Relaxed crystal structures

CsCaBiCl6 (P312), relaxed in r2SCAN+rVV10:
{"group": "P312", "cell": {"a": 7.128, "c": 7.376}, "sites": [["Cs", "1a", 0, 0, 0], ["Ca", "1d", "1/3", "2/3", 0.5], ["Bi", "1f", "2/3", "1/3", 0.5], ["Cl", "6l", 0.3793, 0.0011, 0.712]]}

CsLa2Cl7 (Cmcm), relaxed in r2SCAN+rVV10:
{"group": "Cmcm", "cell": {"a": 9.793, "b": 15.674, "c": 15.541}, "sites": [["Cs", "8f", 0, 0.3155, 0.0789], ["La", "4a", 0, 0, 0], ["La", "4c", 0, 0.8262, 0.25], ["La", "8g", 0.2247, 0.584, 0.25], ["Cl", "4c", 0, 0.0901, 0.25], ["Cl", "4c", 0, 0.4665, 0.25], ["Cl", "8f", 0, 0.3314, 0.6461], ["Cl", "8g", 0.2231, 0.2593, 0.25], ["Cl", "16h", 0.1729, 0.0724, 0.6397], ["Cl", "16h", 0.19, 0.1242, 0.0683]]}

Cs7Th6Cl31 (R-3), relaxed in r2SCAN+rVV10:
{"group": "R-3", "cell": {"a": 18.691, "c": 12.906}, "sites": [["Th", "18f", 0.1885, 0.0561, 0.1725], ["Cs", "18f", 0.0946, 0.3221, 0.4938], ["Cs", "3b", 0, 0, 0.5], ["Cl", "18f", 0.3562, 0.1166, 0.089], ["Cl", "18f", 0.1814, 0.0541, 0.3838], ["Cl", "18f", 0.2871, 0.3773, 0.4302], ["Cl", "18f", 0.2114, 0.1665, 0.0031], ["Cl", "18f", 0.2438, 0.5393, 0.4444], ["Cl", "3a", 0, 0, 0]]}

Cs7Th6Cl31 (R-3), relaxed in r2SCAN:
{"group": "R-3", "cell": {"a": 18.84, "c": 13.116}, "sites": [["Th", "18f", 0.188, 0.0564, 0.1705], ["Cs", "18f", 0.0924, 0.3199, 0.4946], ["Cs", "3b", 0, 0, 0.5], ["Cl", "18f", 0.3561, 0.1169, 0.0905], ["Cl", "18f", 0.1796, 0.0549, 0.3786], ["Cl", "18f", 0.2869, 0.3796, 0.4317], ["Cl", "18f", 0.2105, 0.1661, 0.0031], ["Cl", "18f", 0.2443, 0.5399, 0.449], ["Cl", "3a", 0, 0, 0]]}

Cs7Th6Br6Cl25 (R-3), relaxed in r2SCAN+rVV10:
{"group": "R-3", "cell": {"a": 19.043, "c": 12.703}, "sites": [["Th", "18f", 0.193, 0.0565, 0.1746], ["Cs", "18f", 0.0954, 0.3242, 0.4912], ["Cs", "3b", 0, 0, 0.5], ["Cl", "18f", 0.3549, 0.1164, 0.0887], ["Cl", "18f", 0.1898, 0.0551, 0.3892], ["Cl", "18f", 0.2869, 0.3752, 0.434], ["Cl", "18f", 0.2087, 0.1637, 0.004], ["Br", "18f", 0.2413, 0.5366, 0.4283], ["Cl", "3a", 0, 0, 0]]}

Cs7Th6ICl30 (R-3), relaxed in r2SCAN+rVV10:
{"group": "R-3", "cell": {"a": 18.713, "c": 12.918}, "sites": [["Th", "18f", 0.1889, 0.0563, 0.173], ["Cs", "18f", 0.0946, 0.3219, 0.4936], ["Cs", "3b", 0, 0, 0.5], ["Cl", "18f", 0.3561, 0.1167, 0.0891], ["Cl", "18f", 0.1818, 0.0542, 0.3839], ["Cl", "18f", 0.2874, 0.3773, 0.4301], ["Cl", "18f", 0.2141, 0.1689, 0.0032], ["Cl", "18f", 0.242, 0.5369, 0.4405], ["I", "3a", 0, 0, 0]]}

CsLaYCl7 (Cmcm), relaxed in r2SCAN+rVV10:
{"group": "Cmcm", "cell": {"a": 9.722, "b": 15.282, "c": 15.365}, "sites": [["Cs", "8f", 0, 0.3135, 0.0789], ["Y", "4a", 0, 0, 0], ["Y", "4c", 0, 0.8255, 0.25], ["La", "8g", 0.2265, 0.5823, 0.25], ["Cl", "4c", 0, 0.1056, 0.25], ["Cl", "4c", 0, 0.4633, 0.25], ["Cl", "8f", 0, 0.326, 0.6454], ["Cl", "8g", 0.2317, 0.2622, 0.25], ["Cl", "16h", 0.1616, 0.0738, 0.6412], ["Cl", "16h", 0.187, 0.119, 0.064]]}

Cs2La3YCl14 (Cmcm), relaxed in r2SCAN+rVV10:
{"group": "Cmcm", "cell": {"a": 9.784, "b": 15.399, "c": 15.488}, "sites": [["Cs", "8f", 0, 0.3159, 0.0794], ["La", "4a", 0, 0, 0], ["Y", "4c", 0, 0.8287, 0.25], ["La", "8g", 0.2253, 0.5878, 0.25], ["Cl", "4c", 0, 0.1033, 0.25], ["Cl", "4c", 0, 0.4696, 0.25], ["Cl", "8f", 0, 0.3194, 0.6465], ["Cl", "8g", 0.2293, 0.2649, 0.25], ["Cl", "16h", 0.1652, 0.0726, 0.6429], ["Cl", "16h", 0.1949, 0.1244, 0.0666]]}

CsCaThCl7 (Cmcm), relaxed in r2SCAN+rVV10:
{"group": "Cmcm", "cell": {"a": 9.68, "b": 15.974, "c": 15.071}, "sites": [["Cs", "8f", 0, 0.3077, 0.0778], ["Ca", "4a", 0, 0, 0], ["Ca", "4c", 0, 0.8461, 0.25], ["Th", "8g", 0.2245, 0.5718, 0.25], ["Cl", "4c", 0, 0.1036, 0.25], ["Cl", "4c", 0, 0.4479, 0.25], ["Cl", "8f", 0, 0.3804, 0.6404], ["Cl", "8g", 0.2675, 0.2461, 0.25], ["Cl", "16h", 0.1785, 0.0668, 0.6413], ["Cl", "16h", 0.1887, 0.1228, 0.0726]]}

Cs2SrCaTh2Cl14 (Cmcm), relaxed in r2SCAN+rVV10:
{"group": "Cmcm", "cell": {"a": 9.761, "b": 15.73, "c": 15.104}, "sites": [["Cs", "8f", 0, 0.3145, 0.0778], ["Ca", "4a", 0, 0, 0], ["Sr", "4c", 0, 0.8285, 0.25], ["Th", "8g", 0.2276, 0.5791, 0.25], ["Cl", "4c", 0, 0.0919, 0.25], ["Cl", "4c", 0, 0.4625, 0.25], ["Cl", "8f", 0, 0.3512, 0.6464], ["Cl", "8g", 0.2275, 0.2516, 0.25], ["Cl", "16h", 0.183, 0.0648, 0.6407], ["Cl", "16h", 0.1901, 0.1259, 0.0727]]}

Cs2La3YCl14 (Cmcm), relaxed in r2SCAN:
{"group": "Cmcm", "cell": {"a": 9.862, "b": 15.574, "c": 15.607}, "sites": [["Cs", "8f", 0, 0.3147, 0.0799], ["La", "4a", 0, 0, 0], ["Y", "4c", 0, 0.8286, 0.25], ["La", "8g", 0.226, 0.5884, 0.25], ["Cl", "4c", 0, 0.1032, 0.25], ["Cl", "4c", 0, 0.4724, 0.25], ["Cl", "8f", 0, 0.3192, 0.6472], ["Cl", "8g", 0.2311, 0.2641, 0.25], ["Cl", "16h", 0.1636, 0.0732, 0.6432], ["Cl", "16h", 0.194, 0.1224, 0.0676]]}

Cs2La3YCl14 (P21/m), relaxed in r2SCAN+rVV10:
{"group": "P2_1/m", "cell": {"a": 12.688, "b": 7.17, "c": 13.298, "beta": 89.71}, "sites": [["Cs", "2e", 0.0524, 0.75, 0.1901], ["Cs", "2e", 0.4471, 0.25, 0.6863], ["Y", "2e", 0.2487, 0.25, 0.3403], ["La", "2e", 0.2761, 0.25, 0.0421], ["La", "2e", 0.2484, 0.75, 0.839], ["La", "2e", 0.226, 0.75, 0.5343], ["Cl", "2e", 0.1028, 0.25, 0.1888], ["Cl", "2e", 0.3992, 0.75, 0.6781], ["Cl", "4f", 0.329, 0.0056, 0.2023], ["Cl", "4f", 0.1678, 0.4999, 0.6912], ["Cl", "4f", 0.3682, 0.0185, 0.4558], ["Cl", "4f", 0.1089, 0.0015, 0.4125], ["Cl", "4f", 0.3951, 0.0071, 0.9162], ["Cl", "4f", 0.129, -0.0054, 0.9621]]}
